Relaxed structures: Na0.5Ag0.5TaO3/NaTaO3 on KTaO3(001)

Each layer is strained to the substrate's lattice, and an alloy is one ordered cell. In a superlattice, the layers' middles were held while the interfaces relaxed.

Bulk Na0.5Ag0.5TaO3, strained in its (001) plane, started from a⁻a⁻c⁻ tilts (Na0.5Ag0.5TaO3), relaxed in r2SCAN:
{"group": "P2/c", "cell": {"a": 5.643, "b": 5.643, "c": 7.754, "beta": 90.01}, "sites": [["Ag", "2f", 0.5, 0.005, 0.25], ["Na", "2e", 0, 0.4946, 0.25], ["O", "2e", 0, 0.0646, 0.75], ["O", "2f", 0.5, 0.4341, 0.75], ["O", "4g", 0.2464, 0.2539, 0.4675], ["O", "4g", 0.2474, 0.2529, 0.0326], ["Ta", "2a", 0, 0, 0], ["Ta", "2b", 0.5, 0.5, 0]]}

A superlattice of the two layers (6 Ag, 18 Na, 72 O and 24 Ta atoms), relaxed in r2SCAN:
120
Lattice="5.643 0 0 0 5.643 0 0 0 46.4392" pbc="T T T"
Ta 5.642 5.638 0.003
O 4.213 1.393 0.238
O 4.223 4.235 0.241
O 0.37 0.004 1.94
O 2.445 2.818 1.938
Ag 5.609 2.817 1.937
Na 2.858 5.638 1.942
O 4.208 1.386 3.627
O 4.218 4.244 3.62
Ta 2.821 2.82 3.876
Ta 0.001 5.641 3.878
O 1.426 1.396 4.134
O 1.435 4.253 4.129
Na 2.791 0.003 5.816
Ag 0.028 2.823 5.816
O 3.194 2.824 5.815
O 5.277 5.635 5.816
O 1.421 1.402 7.497
O 1.44 4.259 7.505
Ta 0 0 7.754
Ta 2.821 2.821 7.754
O 4.203 1.384 8.003
O 4.222 4.241 8.011
O 0.366 0.008 9.693
O 2.448 2.819 9.693
Ag 5.614 2.818 9.693
Na 2.852 5.637 9.693
O 4.203 1.384 11.382
O 4.222 4.241 11.374
Ta 0 0 11.631
Ta 2.821 2.821 11.631
O 1.421 1.402 11.888
O 1.44 4.259 11.88
Na 2.791 0.006 13.57
Ag 0.029 2.825 13.57
O 3.195 2.824 13.57
O 5.277 5.635 13.57
O 1.421 1.402 15.25
O 1.44 4.259 15.258
Ta 0 0 15.507
Ta 2.822 2.821 15.508
O 4.204 1.384 15.757
O 4.222 4.241 15.765
O 0.368 0.006 17.445
O 2.448 2.819 17.446
Ag 5.615 2.82 17.445
Na 2.852 5.641 17.444
O 4.212 1.392 19.13
O 4.214 4.249 19.126
Ta 0 0 19.382
Ta 2.823 2.821 19.384
O 1.429 1.394 19.64
O 1.432 4.252 19.635
Na 2.784 0.003 21.317
Ag 0.034 2.824 21.322
O 3.199 2.823 21.321
O 5.272 5.64 21.319
O 1.418 1.408 23.017
O 1.431 4.25 23.02
Ta 5.64 0.001 23.256
Ta 2.831 2.824 23.263
O 4.222 1.4 23.53
O 4.233 4.235 23.533
O 0.373 0.004 25.188
O 2.449 2.823 25.19
Na 5.611 2.819 25.189
Na 2.854 5.641 25.188
O 4.232 1.41 26.864
O 4.235 4.231 26.863
Ta 0 0.001 27.12
Ta 2.823 2.823 27.122
O 1.41 1.414 27.379
O 1.414 4.235 27.378
Na 2.783 0.001 29.052
O 5.268 0 29.052
Na 0.039 2.823 29.051
O 3.199 2.822 29.053
O 1.411 1.41 30.725
O 1.41 4.232 30.725
Ta 0 0 30.984
Ta 2.821 2.821 30.984
O 4.233 1.411 31.242
O 4.232 4.233 31.242
O 0.376 0 32.915
Na 2.86 0.001 32.915
O 2.446 2.822 32.915
Na 5.604 2.822 32.915
O 4.233 1.411 34.589
O 4.232 4.233 34.589
Ta 0 0 34.847
Ta 2.821 2.821 34.847
O 1.411 1.41 35.106
O 1.41 4.232 35.106
O 5.267 0 36.779
Na 0.039 2.821 36.779
O 3.197 2.821 36.779
Na 2.783 5.642 36.779
O 1.41 1.41 38.453
O 1.411 4.231 38.453
Ta 2.821 2.821 38.711
Ta 0 5.642 38.712
O 4.232 1.41 38.97
O 4.232 4.231 38.97
O 0.375 0 40.644
O 2.446 2.821 40.643
Na 5.604 2.818 40.644
Na 2.86 5.64 40.644
O 4.228 1.405 42.319
O 4.235 4.227 42.318
Ta 2.82 2.82 42.574
Ta 0 5.641 42.576
O 1.406 1.413 42.833
O 1.414 4.234 42.832
Na 0.031 2.822 44.508
O 3.193 2.82 44.507
Na 2.788 5.642 44.509
O 5.271 5.638 44.509
O 1.411 1.405 46.166
O 1.419 4.24 46.169
Ta 2.807 2.816 46.434
